Relaxed structures: Cu3Tc on amorphous ZrO2

The learned potential PET-MAD made the oxide and the electrode by melting and quenching. DFT then relaxed the atoms toward forces of 0.1 eV/Å.

A periodic stack of oxide and electrode (Cu74O84Tc24Zr42), relaxed in r2SCAN:
224
Lattice="10.5 0 0 0 10.5 0 0 0 26.4116" pbc="T T T"
Zr 3.646 2.985 0.093
Zr 1.404 6.336 0.219
Zr 9.652 9.734 0.634
O 8.26 8.046 0.75
Zr 10.317 2.758 0.798
Zr 7.044 1.503 0.866
O 0.558 8.142 1.01
O 0.748 4.621 1.08
O 0.507 0.765 1.249
O 3.801 0.936 1.23
O 5.51 3.167 1.177
O 5.302 8.536 1.202
O 8.262 3.25 1.351
Zr 6.979 4.857 1.749
O 7.935 10.31 1.704
O 5.142 6.028 1.778
O 2.844 3.073 2.033
O 2.857 9.219 2.041
O 2.373 6.442 2.108
Zr 2.18 0.634 2.457
Zr 7.346 8.485 2.508
Zr 4.083 7.618 2.709
O 7.819 6.406 2.849
O 6.171 1.31 2.87
O 0.215 2.895 2.888
Zr 1.021 7.995 2.998
Zr 1.625 4.509 3.074
Zr 4.66 2.835 3.189
O 9.378 8.457 3.217
O 6.29 4.17 3.578
O 0.302 6.099 3.551
O 0.93 9.991 3.665
O 8.884 1.114 3.947
O 5.679 8.106 3.854
O 3.289 1.341 4.033
O 3.527 4.481 4.029
O 2.679 7.796 4.271
Zr 9.1 6.561 4.525
Zr 6.918 1.006 4.708
Zr 9.927 2.753 4.813
O 7.674 9.483 4.795
O 8.878 4.602 4.869
Zr 9.798 10.018 4.893
O 1.213 3.817 5.02
O 5.35 2.413 5.166
O 0.007 8.007 5.476
Zr 6.772 4.303 5.56
O 7.258 6.533 5.686
O 7.879 2.505 5.783
O 0.055 1.141 5.891
Zr 6.129 8.337 5.933
Zr 3.76 0.944 5.993
Zr 3.062 4.334 6.016
O 5.564 10.399 5.966
Zr 2.2 7.992 6.265
O 2.393 10.057 6.281
O 5.033 4.854 6.402
O 4.273 7.91 6.4
O 2.146 5.97 6.59
O 3.043 2.535 6.922
Cu 9.819 8.349 7.396
Cu 0.798 10.46 7.5
Cu 8.266 2.07 7.617
Cu 7.879 6.565 7.619
Cu 5.462 4.486 8.246
Cu 4.196 8.109 8.326
Cu 5.432 10.497 8.347
Cu 7.988 4.261 8.515
Cu 2.373 5.922 8.508
Cu 9.019 0.022 8.585
Cu 10.14 6.235 8.636
Cu 10.473 2.202 8.734
Cu 7.034 8.562 8.733
Cu 3.835 2.397 8.762
Cu 6.278 2.195 8.942
Tc 1.259 8.191 9.281
Cu 3.094 10.087 9.397
Cu 5.632 6.612 9.605
Cu 1.749 3.703 9.651
Cu 0.618 0.175 9.896
Tc 9.391 8.386 9.867
Cu 8.455 2.217 10.038
Cu 9.892 4.332 10.024
Cu 7.971 6.155 10.004
Cu 7.191 0.079 10.171
Cu 5.232 9.085 10.328
Cu 6.405 4.091 10.372
Tc 3.891 4.773 10.432
Cu 4.882 1.167 10.615
Cu 2.443 1.608 10.615
Tc 3.298 7.34 10.579
Tc 1.222 5.973 10.756
Cu 0.108 2.421 11.224
Cu 7.369 8.411 11.556
Tc 0.828 8.819 11.607
Tc 9.241 0.053 11.809
Cu 8.347 4.076 11.836
Tc 9.568 6.754 11.846
Cu 3.301 9.759 11.85
Cu 7.043 1.817 11.982
Tc 6.358 5.965 12.087
Cu 2.211 3.412 12.2
Cu 5.289 3.426 12.442
Tc 1.092 0.55 12.537
Cu 5.793 10.215 12.466
Tc 3.709 5.465 12.592
Tc 4.801 7.761 12.562
Cu 3.682 1.427 12.734
Cu 0.062 4.511 12.74
Cu 1.822 6.99 13.004
Tc 9.25 2.051 13.451
Tc 9.268 8.534 13.58
Tc 8.109 5.926 13.853
Tc 7.836 0.185 14.006
Cu 1.987 9.096 14.029
Tc 7.294 3.453 14.117
Cu 5.543 1.48 14.227
Tc 6.675 8.105 14.155
Cu 1.153 2.627 14.337
Cu 3.681 3.333 14.282
Cu 1.901 4.942 14.38
Tc 5.466 5.534 14.448
Cu 0.029 6.471 14.469
Cu 4.483 9.61 14.562
Cu 0.084 0.14 14.762
Cu 3.604 7.28 14.846
Cu 2.632 0.758 14.86
Cu 9.698 4.144 15.019
Cu 0.312 8.535 15.819
Tc 7.487 1.781 15.977
Tc 8.312 7.665 15.997
Cu 10.102 1.967 16.131
Tc 5.488 3.453 16.053
Cu 6.524 9.792 16.104
Tc 7.461 5.037 16.171
Cu 1.729 6.697 16.23
Cu 3.508 5.064 16.252
Cu 4.638 0.9 16.394
Cu 2.801 2.596 16.431
Tc 5.88 7.22 16.406
Cu 2.692 9.178 16.394
Cu 8.924 10.133 16.531
Cu 1.102 4.219 16.613
Cu 10.041 6 16.78
Cu 9.313 3.776 17.476
Cu 3.63 7.188 17.525
Cu 0.547 10.393 17.606
Cu 4.754 9.275 17.725
Cu 2.782 0.615 17.898
Cu 5.333 5.175 17.962
Cu 9.901 8.242 18.001
Cu 6.346 0.754 18.127
Cu 0.914 2.257 18.098
Cu 6.936 3.226 18.07
Cu 4.396 2.675 18.229
Cu 8.222 6.33 18.235
Cu 7.369 8.759 18.237
Cu 8.892 1.446 18.272
O 7.069 3.727 19.874
O 5.054 5.863 19.863
O 5.878 0.796 20.043
O 8.718 5.782 20.143
O 1.359 7.819 20.137
O 3.853 2.638 20.188
O 8.705 1.673 20.29
O 2.277 5.401 20.315
Zr 0.324 6.083 20.286
O 7.362 8.759 20.257
O 0.274 3.875 20.441
Zr 6.86 6.792 20.488
Zr 1.114 9.877 20.457
Zr 3.421 7.159 20.673
Zr 8.794 3.601 20.824
Zr 5.353 3.946 20.817
O 3.223 9.378 20.78
Zr 7.548 0.145 20.987
Zr 4.085 0.657 21.023
O 1.801 1.234 20.964
O 9.699 9.805 21.127
Zr 2.119 3.383 21.237
O 5.309 7.71 21.559
O 6.646 5.315 21.947
O 3.788 4.417 22.067
O 10.487 6.144 22.207
O 6.096 2.876 22.475
O 5.755 10.469 22.458
O 3.044 7.004 22.634
O 3.559 1.501 22.821
O 9.024 3.548 22.827
O 1.159 9.253 22.784
O 8.171 0.622 22.983
O 1.573 3.753 23.228
O 7.936 8.366 23.226
Zr 9.659 9.659 23.161
Zr 5.856 8.526 23.277
O 0.053 0.936 23.886
Zr 6.523 4.567 23.863
Zr 3.226 5.088 23.859
Zr 10.23 5.114 23.933
Zr 5.443 1.549 23.985
O 8.217 5.691 24.022
O 5.073 6.058 24.135
Zr 2.367 8.307 24.084
O 4.181 9.248 24.171
Zr 2.005 1.284 24.295
Zr 8.894 2.094 24.285
O 1.608 6.28 24.519
O 4.594 3.529 24.579
O 7.021 2.692 24.909
O 6.27 7.984 25.23
O 9.596 9.028 25.153
O 3.871 1.283 25.268
O 9.916 3.53 25.29
Zr 8.257 7.349 25.257
O 2.068 10.031 25.33
O 10.007 6.293 25.657
O 6.025 0.421 25.874
O 1.729 2.486 25.893
O 3.212 7.742 26.041
O 3.303 5.082 26.102
O 8.932 1.188 26.226
O 6.816 5.527 26.207
Zr 5.035 6.647 26.235
Zr 4.073 9.87 26.368

A periodic stack of oxide and electrode (Cu74O84Tc24Zr42), relaxed in r2SCAN:
224
Lattice="10.5 0 0 0 10.5 0 0 0 26.6447" pbc="T T T"
Zr 6.849 5.967 0.148
O 2.931 8.715 0.056
Zr 6.806 1.354 0.171
Zr 1.897 2.928 0.235
Zr 9.323 3.497 0.449
O 2.935 1.187 0.533
O 0.505 4.84 0.802
O 2.833 6.495 1.264
O 0.052 7.407 1.354
Zr 9.009 9.007 1.367
O 0.187 2.329 1.515
O 7.685 2.856 1.51
O 8.534 5.29 1.462
O 5.82 5.257 1.846
Zr 1.933 8.574 1.777
O 5.73 1.232 1.949
O 3.248 3.374 1.935
O 0.366 9.869 1.98
Zr 3.754 1.371 2.413
O 8.486 0.189 2.463
O 3.423 9.813 2.488
Zr 3.745 5.27 2.604
Zr 10.493 5.77 2.648
O 8.026 7.906 2.645
Zr 7.339 4.404 3.003
Zr 10.353 1.043 3.095
O 1.878 1.381 3.516
O 1.711 5.09 3.575
O 2.226 7.901 3.638
O 5.959 9.613 3.626
Zr 7.008 0.949 3.737
O 4.554 6.877 3.701
O 6.141 3.027 3.805
O 9.236 4.747 3.902
O 8.807 2.125 3.983
Zr 4.124 8.905 4.214
O 10.33 7.088 4.317
Zr 7.185 8.204 4.457
O 4.241 1.04 4.55
O 4.052 4.404 4.564
O 7.031 5.941 4.622
O 8.061 9.981 5
O 0.165 0.164 5.125
Zr 2.128 0.917 5.456
O 0.61 2.806 5.501
Zr 2.01 4.299 5.468
Zr 1.483 7.533 5.509
Zr 5.161 2.752 5.609
Zr 5.069 6.051 5.623
O 2.715 9.431 5.626
Zr 9.109 5.929 5.661
O 5.469 8.053 5.715
O 6.91 1.757 5.791
Zr 9.094 2.49 5.952
O 3.033 6.261 6.115
O 3.089 2.654 6.244
O 8.372 7.744 6.151
O 0.575 5.577 6.28
Zr 9.336 9.64 6.524
O 8.524 4.263 6.659
O 5.558 4.386 6.726
O 0.408 8.425 6.923
O 9.183 1.047 7.289
Cu 2.388 2.56 8.083
Cu 3.23 6.113 8.182
Cu 1.033 4.694 8.358
Cu 7.965 5.095 8.363
Cu 2.638 0.144 8.488
Cu 6.958 9.736 8.46
Cu 7.789 1.631 8.602
Cu 5.434 5.026 8.611
Cu 0.821 7.31 8.557
Cu 5.394 7.647 8.868
Cu 0.389 1.519 9.194
Cu 9.454 3.461 9.233
Cu 4.861 2.054 9.283
Cu 0.621 9.608 9.293
Cu 8.733 7.894 9.388
Cu 2.983 8.2 9.375
Cu 4.728 10.023 9.508
Cu 3.376 4.035 9.746
Cu 9.875 5.809 9.874
Cu 8.913 10.253 9.872
Cu 6.861 3.455 10.129
Cu 6.985 6.193 10.186
Cu 2.609 1.723 10.277
Cu 6.624 0.898 10.513
Tc 1.971 6.032 10.451
Cu 6.785 8.848 10.592
Tc 4.434 6.21 10.724
Tc 0.954 3.714 10.761
Cu 8.828 1.882 10.924
Cu 2.395 9.833 10.907
Cu 0.347 7.997 11.026
Cu 8.716 4.332 11.442
Cu 4.437 0.78 11.563
Cu 4.83 3.233 11.583
Tc 4.43 8.537 11.599
Tc 0.334 0.512 11.724
Cu 8.683 6.72 11.744
Cu 8.794 9.09 12.014
Cu 6.492 4.989 12.342
Cu 2.903 4.633 12.396
Tc 0.506 5.693 12.404
Cu 7.165 2.466 12.627
Tc 2.139 2.05 12.706
Cu 10.114 2.845 12.688
Tc 2.472 7.497 12.709
Cu 6.746 7.792 12.696
Cu 6.481 10.374 12.703
Cu 4.759 6.478 13.298
Tc 0.623 9.037 13.441
Tc 2.92 10.158 13.369
Tc 9.018 0.556 13.477
Cu 4.807 1.752 13.691
Cu 8.878 5.016 13.793
Cu 9.15 7.433 13.903
Cu 4.658 4.151 13.969
Cu 5.104 8.923 14.145
Cu 0.9 3.969 14.279
Tc 0.709 1.127 14.517
Cu 2.815 5.745 14.623
Cu 6.834 6.342 14.557
Cu 6.863 3.842 14.675
Cu 6.926 1.292 14.825
Cu 9.053 2.783 14.786
Tc 7.713 9.289 14.809
Cu 2.917 2.695 15.021
Cu 0.621 6.579 14.972
Tc 2.577 8.511 15.407
Tc 3.897 0.24 15.622
Tc 10.454 9.081 15.806
Tc 4.654 7.116 15.872
Cu 9.792 4.704 16.102
Cu 8.512 6.896 16.139
Cu 5.35 2.34 16.222
Tc 8.931 0.702 16.347
Cu 1.78 4.438 16.382
Cu 4.227 4.549 16.363
Tc 5.994 9.84 16.469
Cu 6.49 5.235 16.708
Tc 0.378 2.328 16.784
Cu 7.786 3.177 16.815
Tc 1.746 0.29 16.938
Cu 2.496 6.518 17.186
Cu 3.127 2.465 17.351
Cu 0.002 6.762 17.367
Cu 6.585 7.498 17.548
Tc 8.592 9.182 17.459
Tc 4.114 8.538 17.683
Cu 6.967 1.199 17.896
Tc 1.429 8.754 17.931
Cu 8.513 5.284 18.025
Cu 4.487 0.734 18.175
Cu 5.395 3.483 18.329
Cu 4.68 6.091 18.34
Cu 0.495 4.496 18.371
Cu 2.973 4.413 18.6
Cu 10.145 0.525 18.662
Cu 9.238 2.828 18.709
Cu 1.445 2.233 19.107
O 8.15 8.716 19.374
O 4.416 9.845 19.61
O 0.911 5.742 19.899
O 1.53 8.575 20.054
Zr 6.344 9.342 20.057
O 5.554 3.289 20.267
O 8.473 3.713 20.333
Zr 2.643 6.702 20.304
Zr 9.949 8.502 20.292
O 9.836 0.045 20.564
Zr 2.819 10.132 20.841
O 9.105 6.649 20.89
O 2.088 1.696 20.995
Zr 10.006 4.82 21.01
Zr 3.795 3.028 21.201
O 6.936 0.378 21.289
O 3.203 5.021 21.477
O 3.724 8.096 21.488
Zr 6.903 3.946 21.65
O 6.536 8.216 21.665
O 4.212 0.874 21.952
O 6.239 5.78 22.166
Zr 8.806 0.307 22.278
O 1.377 6.732 22.302
O 9.475 8.802 22.397
O 0.482 3.883 22.64
O 1.606 9.989 22.57
O 8.581 4.817 22.736
Zr 8.123 6.911 22.709
O 7.751 2.3 22.846
O 5.348 3.092 22.772
Zr 4.98 7.48 22.945
Zr 5.909 0.963 23.101
Zr 1.587 1.566 23.092
O 10.108 1.434 23.343
O 2.934 3.191 23.257
Zr 2.075 5.113 23.289
Zr 0.892 8.261 23.689
O 5.146 9.596 23.931
O 7.565 10.305 23.905
O 4.057 5.799 24.018
O 9.703 6.894 23.993
Zr 9.237 3.266 24.065
O 6.769 7.4 24.144
O 3.101 8.23 24.33
O 2.515 0.956 24.683
Zr 4.716 3.714 24.673
O 1.506 6.18 25.013
O 5.479 1.814 25.098
O 0.408 3.014 25.445
Zr 6.855 9.034 25.36
O 8.963 4.903 25.539
O 0.324 8.543 25.539
Zr 3.706 10.102 25.465
O 6.202 4.554 25.611
O 8.284 2.364 25.672
O 3.195 4.174 25.906
Zr 3.379 6.806 25.9
Zr 10.178 6.548 25.985
O 5.353 7.24 26.307
O 5.518 10.138 26.434
O 8.196 7.6 26.467
O 8.031 10.226 26.62

A periodic stack of oxide and electrode (Cu74O84Tc24Zr42), relaxed in r2SCAN:
224
Lattice="10.5 0 0 0 10.5 0 0 0 26.4815" pbc="T T T"
O 5.378 2.888 0.017
O 2.816 2.475 0.138
Zr 7.384 9.778 0.114
Zr 3.759 4.484 0.199
O 5.433 5.813 0.183
Zr 7.5 2.458 0.304
O 9.506 3.419 0.309
O 1.379 8.521 0.539
O 0.744 1.007 0.756
O 8.585 0.859 0.938
O 2.648 6.063 1.012
O 9.258 9.005 1.03
O 6.092 0.721 1.101
O 7.69 6.441 1.195
O 3.269 10.473 1.313
O 0.096 6.023 1.668
O 1.284 3.589 1.801
Zr 5.693 7.013 1.848
O 6.68 8.842 1.86
O 7.405 3.38 2.098
O 4.213 8.293 2.131
Zr 2.244 1.759 2.244
Zr 9.685 3.951 2.316
O 4.062 4.369 2.32
Zr 9.147 7.283 2.344
Zr 9.83 0.126 2.398
Zr 2.255 8.817 2.418
O 4.247 1.773 2.57
Zr 5.17 10.207 2.781
Zr 2.144 5.24 2.944
O 1.302 0.154 3.102
Zr 5.64 3.126 3.107
O 9.931 2.151 3.237
O 0.06 8.634 3.222
O 8.627 5.332 3.313
O 2.198 7.138 3.647
O 5.968 6.427 3.68
O 6.364 1.23 3.753
O 3.487 9.932 3.947
O 0.358 4.521 4.134
O 8.843 10.348 4.139
O 2.154 2.26 4.356
O 8.546 7.513 4.357
O 5.987 9.305 4.55
O 2.916 5.038 4.883
O 5.492 3.605 4.998
Zr 9.199 5.579 5.186
Zr 7.221 0.227 5.256
Zr 2.366 0.303 5.323
Zr 0.134 2.64 5.259
Zr 6.363 7.441 5.333
Zr 9.996 8.882 5.276
O 0.27 0.638 5.844
O 8.897 3.623 5.839
O 0.14 6.888 5.785
Zr 2.453 6.902 5.799
O 1.648 8.901 5.767
O 4.414 7.334 5.893
Zr 3.406 3.409 6.064
O 7.309 5.744 6.211
O 8.054 8.996 6.227
O 3.712 1.362 6.357
O 6.944 1.747 6.526
O 1.418 3.317 6.64
Zr 6.753 3.739 6.705
O 4.874 3.866 7.441
Cu 1.444 4.912 7.814
Cu 0.109 7.174 7.844
Cu 4.419 7.797 7.802
Cu 3.959 0.197 7.929
Cu 2.067 9.015 7.86
Cu 10.262 0.364 8.054
Cu 7.637 1.057 8.163
Cu 3.73 5.204 8.237
Tc 8.334 8.888 8.224
Cu 6.733 6.556 8.31
Cu 9.41 2.623 8.952
Tc 2.17 6.911 9.318
Cu 2.154 0.575 9.483
Cu 8.061 4.664 9.469
Cu 1.221 3.105 9.625
Cu 10.412 5.244 9.598
Tc 6.198 8.723 9.606
Cu 0.371 9.064 9.638
Cu 5.579 0.754 9.701
Tc 8.877 7.271 9.723
Cu 3.706 2.434 9.9
Cu 5.557 4.207 9.904
Cu 4.646 6.52 9.911
Tc 3.758 9.048 9.919
Tc 8.37 10.338 10.137
Cu 7.337 2.378 10.178
Cu 0.057 0.99 10.467
Cu 2.997 4.693 10.627
Cu 6.809 6.299 10.822
Cu 9.569 3.175 11.313
Cu 0.35 7.156 11.314
Cu 3.828 0.684 11.609
Cu 1.93 2.216 11.699
Cu 0.848 4.731 11.724
Tc 2.836 7.298 11.718
Cu 7.795 8.374 11.708
Cu 1.751 9.856 11.696
Cu 5.427 2.527 11.786
Cu 6.293 10.497 11.842
Cu 7.215 4.186 11.851
Tc 5.227 8.005 11.886
Cu 8.981 5.8 12.025
Cu 10.013 9.277 12.052
Cu 4.827 5.197 12.247
Cu 7.737 1.917 12.564
Cu 10.435 1.092 12.841
Cu 2.547 5.151 13.308
Cu 3.564 9.486 13.312
Cu 3.679 2.905 13.449
Cu 6.745 6.218 13.379
Cu 8.305 10.287 13.375
Cu 8.997 3.818 13.63
Cu 1.048 3.205 13.728
Tc 1.357 7.8 13.677
Cu 2.213 0.876 13.844
Cu 5.094 0.908 13.85
Cu 0.059 5.658 13.896
Tc 8.845 7.775 13.941
Tc 6.326 8.878 13.855
Tc 4.112 7.149 14.103
Tc 6.389 3.502 14.231
Cu 9.058 1.671 14.676
Tc 10.322 9.668 14.88
Tc 4.569 4.98 14.964
Cu 8.417 5.59 15.256
Cu 6.972 0.712 15.389
Cu 0.727 1.642 15.619
Tc 2.001 5.969 15.706
Cu 6.421 7.059 15.679
Tc 2.403 8.707 15.735
Tc 4.825 9.242 15.682
Cu 0.068 4.083 15.772
Tc 2.72 3.465 15.867
Tc 5.135 2.502 15.957
Tc 10.271 7.433 16.002
Cu 3.172 0.746 16.146
Cu 8.237 3.319 16.147
Cu 7.94 9.025 16.138
Cu 6.44 4.78 16.629
Tc 4.027 7.031 16.817
Cu 9.073 0.723 16.927
Tc 0.898 10.138 17.15
Cu 5.434 0.363 17.373
Cu 8.017 6.888 17.52
Cu 4.163 4.537 17.632
Cu 9.926 5.469 17.59
Cu 7.043 2.107 17.736
Cu 1.598 1.985 17.829
Cu 9.9 2.898 17.849
Cu 5.979 8.439 17.81
Cu 1.651 4.519 17.942
Cu 1.635 7.381 17.861
Cu 3.404 9.281 18.048
Tc 9.785 8.817 18.103
Cu 3.934 2.17 18.21
Cu 7.938 4.344 18.492
Cu 7.582 10.161 18.484
Cu 5.955 6.154 18.552
O 1.704 6.066 19.465
O 4.419 5.153 19.584
O 2.776 10.003 19.81
O 4.751 1.966 20.015
Zr 3.514 6.908 20.115
O 7.006 4.243 20.219
O 10.233 8.61 20.159
Zr 4.813 10.405 20.194
O 6.794 10.107 20.309
Zr 0.94 10.429 20.328
O 9.7 4.883 20.833
Zr 5.069 3.729 20.879
Zr 0.382 6.657 20.866
O 4.782 8.297 20.902
Zr 8.241 8.893 20.983
O 7.091 6.931 21.051
O 1.271 1.85 21.197
O 2.041 7.638 21.589
Zr 7.887 5.173 21.757
Zr 0.291 3.438 21.886
O 9.23 10.455 21.911
O 4.162 5.908 22.086
O 4.206 0.263 22.154
O 1.263 5.187 22.18
O 9.376 7.287 22.234
O 1.566 10.126 22.278
O 3.713 3.173 22.38
Zr 5.631 7.271 22.526
O 6.261 4.158 22.566
O 6.662 1.459 22.817
O 9.088 3.017 22.764
O 7.068 8.988 22.902
Zr 2.616 1.319 22.958
Zr 8.622 1.105 23.445
Zr 2.339 8.548 23.432
Zr 2.763 4.829 23.525
O 7.28 6.298 23.639
O 4.394 8.51 23.568
O 1.499 3.005 23.685
Zr 5.589 10.312 23.663
Zr 8.875 7.888 24.133
Zr 5.798 3.009 24.151
O 4.349 1.477 24.385
O 2.431 6.717 24.436
O 0.495 8.302 24.545
O 4.37 4.44 24.688
O 2.204 10.411 24.68
O 10.306 1.422 24.798
O 8.962 9.837 24.851
O 7.164 1.169 25.131
O 7.345 3.904 25.215
O 9.514 6.358 25.414
O 7.316 7.96 25.541
O 1.738 4.646 25.581
O 5.38 9.852 25.612
Zr 0.409 10.075 25.704
Zr 7.356 5.887 25.772
Zr 0.782 2.809 25.959
Zr 1.063 6.655 26.096
Zr 4.382 0.992 26.444

A periodic stack of oxide and electrode (Cu74O84Tc24Zr42), relaxed in r2SCAN:
224
Lattice="10.5 0 0 0 10.5 0 0 0 26.5922" pbc="T T T"
O 6.234 4.217 0.005
O 2.35 6.263 -0.002
Zr 7.371 9.068 0.019
Zr 3.703 9.867 0.021
Zr 7.86 5.641 0.056
O 8.2 0.402 0.21
O 8.784 3.457 0.166
Zr 6.979 2.236 0.281
Zr 4.364 6.231 0.475
O 0.083 1.687 0.955
O 8.583 7.643 1.073
O 0.719 4.173 1.206
O 3.923 8.171 1.261
O 0.15 9.461 1.301
O 2.791 0.495 1.37
O 5.418 1.823 1.575
O 3.562 4.553 1.733
O 6.259 9.394 1.848
O 0.642 6.974 1.886
O 8.242 5.029 2.029
O 5.685 6.425 2.076
O 7.832 2.148 2.239
Zr 9.504 3.315 2.197
Zr 1.121 0.555 2.444
Zr 1.773 5.384 2.496
Zr 4.119 2.755 2.775
Zr 9.719 8.184 2.868
Zr 6.849 0.504 3.052
Zr 4.936 8.187 3.077
O 8.665 9.944 3.308
Zr 6.901 5.509 3.445
O 2.387 1.897 3.531
O 10.305 1.878 3.566
O 0.141 4.483 3.633
O 3.102 6.836 3.614
O 5.431 4.034 3.818
O 8.222 7.089 3.958
O 0.673 9.658 3.986
O 5.227 1.454 4.132
O 3.587 9.326 4.215
O 2.706 4.279 4.348
O 6.162 9.425 4.368
O 0.276 7.148 4.567
O 7.975 4.311 4.749
O 5.646 6.809 4.686
O 7.753 1.374 4.915
Zr 1.071 2.993 4.875
Zr 2.062 8.181 4.988
Zr 9.472 0.345 5.071
Zr 4.045 5.523 5.273
Zr 9.538 5.633 5.336
Zr 6.349 2.867 5.457
Zr 4.756 10.333 5.749
Zr 7.266 8.055 5.778
O 0.372 1.451 6.006
O 0.265 4.339 6.232
O 2.824 6.743 6.246
O 8.76 9.346 6.209
O 5.351 4.447 6.371
O 5.341 1.533 6.635
O 8.273 6.53 6.558
O 5.822 8.986 6.804
Cu 2.723 9.656 7.585
Cu 1.094 0.893 7.712
Cu 6.566 4.357 8.075
Cu 10.228 4.354 8.089
Cu 9.06 9.007 8.206
Cu 2.663 7.174 8.254
Cu 4.814 8.65 8.366
Cu 5.731 1.867 8.459
Cu 2.869 2.401 8.48
Cu 8.397 2.627 8.506
Cu 5.08 6.266 8.585
Cu 2.068 4.831 8.988
Cu 10.067 6.636 9.006
Cu 0.876 8.943 9.03
Cu 4.425 4.004 9.341
Cu 0.525 2.568 9.441
Cu 7.607 7.198 9.53
Cu 9.982 0.41 9.564
Cu 8.41 4.79 9.669
Cu 7.533 0.716 9.771
Tc 2.113 0.569 10.087
Tc 3.121 8.824 10.227
Cu 5.25 10.218 10.152
Cu 6.578 3.084 10.253
Cu 4.338 1.839 10.502
Cu 6.207 5.458 10.532
Cu 3.598 5.997 10.486
Cu 9.528 8.477 10.528
Cu 0.322 4.622 10.622
Cu 1.302 6.993 10.61
Cu 5.383 7.719 10.569
Cu 2.455 3.267 10.87
Tc 8.944 2.569 11.082
Cu 7.249 9.172 11.069
Cu 9.26 6.216 11.425
Cu 4.794 3.918 11.811
Tc 9.027 0.153 11.922
Tc 0.752 1.661 12
Tc 0.883 9.568 11.997
Tc 6.305 1.181 12.09
Cu 7.169 7.026 12.192
Tc 3.393 10.358 12.211
Cu 2.385 5.133 12.368
Tc 7.365 4.17 12.487
Tc 3.128 7.687 12.478
Cu 5.445 8.869 12.739
Cu 10.089 4.128 12.862
Tc 4.909 6.182 12.916
Cu 0.585 6.745 12.929
Cu 3.646 2.217 12.953
Cu 9.15 8.285 13.089
Tc 8.488 2.119 13.448
Tc 7.396 10.136 13.849
Cu 1.769 3.362 13.873
Cu 8.67 5.985 13.851
Tc 10.121 0.036 14.123
Tc 5.987 2.754 14.105
Tc 4.942 0.347 14.321
Tc 2.041 8.774 14.318
Tc 2.015 0.716 14.367
Tc 4.191 4.442 14.416
Cu 7.029 7.751 14.543
Cu 2.183 6.098 14.645
Cu 10.497 4.993 15.047
Cu 6.413 5.532 15.028
Cu 10.405 2.466 15.139
Cu 0.01 7.561 15.179
Tc 4.405 7.794 15.17
Cu 8.167 3.922 15.284
Tc 7.665 1.249 15.644
Cu 3.675 2.25 15.553
Cu 8.726 9.1 15.903
Cu 2.001 4.099 16.163
Cu 6.134 9.473 16.196
Cu 8.716 6.401 16.286
Cu 0.712 9.902 16.333
Tc 3.478 10.084 16.263
Cu 5.8 3.614 16.509
Tc 4.075 5.821 16.482
Tc 2.241 7.699 16.652
Cu 1.668 1.656 16.815
Cu 5.451 1.275 16.932
Cu 6.344 7.103 16.943
Cu 9.728 1.197 17.122
Cu 9.644 3.759 17.133
Cu 0.562 5.804 17.25
Cu 7.448 4.905 17.607
Cu 10.292 8.076 17.616
Cu 3.692 3.31 17.719
Cu 7.806 10.347 17.809
Cu 7.602 2.432 17.955
Cu 1.237 3.551 18.311
Cu 4.238 7.809 18.27
Cu 3.423 0.925 18.41
Cu 1.86 9.482 18.395
Cu 5.47 9.965 18.546
Cu 5.185 5.084 18.575
Cu 2.722 5.604 18.57
O 0.835 10.297 19.924
O 7.535 2.503 20.034
O 0.5 3.129 20.026
O 7.769 6.171 20.08
O 5.276 7.923 20.142
O 3.12 1.583 20.278
O 5.831 0.031 20.466
Zr 7.742 0.569 20.485
O 0.185 6.633 20.524
O 5.239 4.728 20.611
Zr 7.281 4.313 20.753
O 2.685 5.141 20.785
Zr 0.579 8.524 20.879
Zr 7.186 7.688 21.002
Zr 0.961 1.446 21.06
O 8.666 9.202 21.115
Zr 0.649 4.817 21.155
Zr 4.069 6.697 21.167
O 2.647 8.505 21.242
Zr 3.933 10.354 21.197
Zr 3.804 3.329 21.291
O 9.512 1.363 21.667
O 9.083 4.452 21.919
O 1.901 2.944 22.238
O 5.883 6.737 22.34
O 2.175 0.339 22.529
O 4.48 1.571 22.474
O 6.761 3.479 22.603
O 7.298 0.497 22.659
O 0.319 9.03 22.81
O 8.46 7.337 22.87
O 4.694 9.376 22.944
O 3.987 4.155 23.142
O 0.826 5.391 23.094
O 3.437 7.047 23.106
Zr 8.505 2.329 23.22
Zr 8.809 9.44 23.348
Zr 9.316 5.676 23.68
Zr 2.4 9.002 23.74
Zr 2.771 2.105 24.022
Zr 5.59 0.546 24.068
Zr 5.442 7.583 24.179
O 9.34 0.673 24.299
O 9.697 3.54 24.278
Zr 5.728 3.981 24.37
Zr 2.48 5.733 24.421
O 6.915 9.112 24.425
O 7.481 5.278 24.577
O 1.27 7.358 24.564
O 3.436 0.203 24.702
O 7.049 2.151 24.774
O 4.614 2.367 24.983
O 2.087 3.86 25.097
O 4.585 5.679 25.064
O 1.097 1.571 25.176
O 3.884 8.238 25.254
O 9.38 8.827 25.438
O 9.775 5.94 25.761
O 1.54 9.437 25.79
Zr 0.333 3.297 25.964
Zr 10.293 0.169 26.063
O 5.611 10.465 26.1
O 6.338 7.186 26.167
Zr 0.482 7.627 26.457
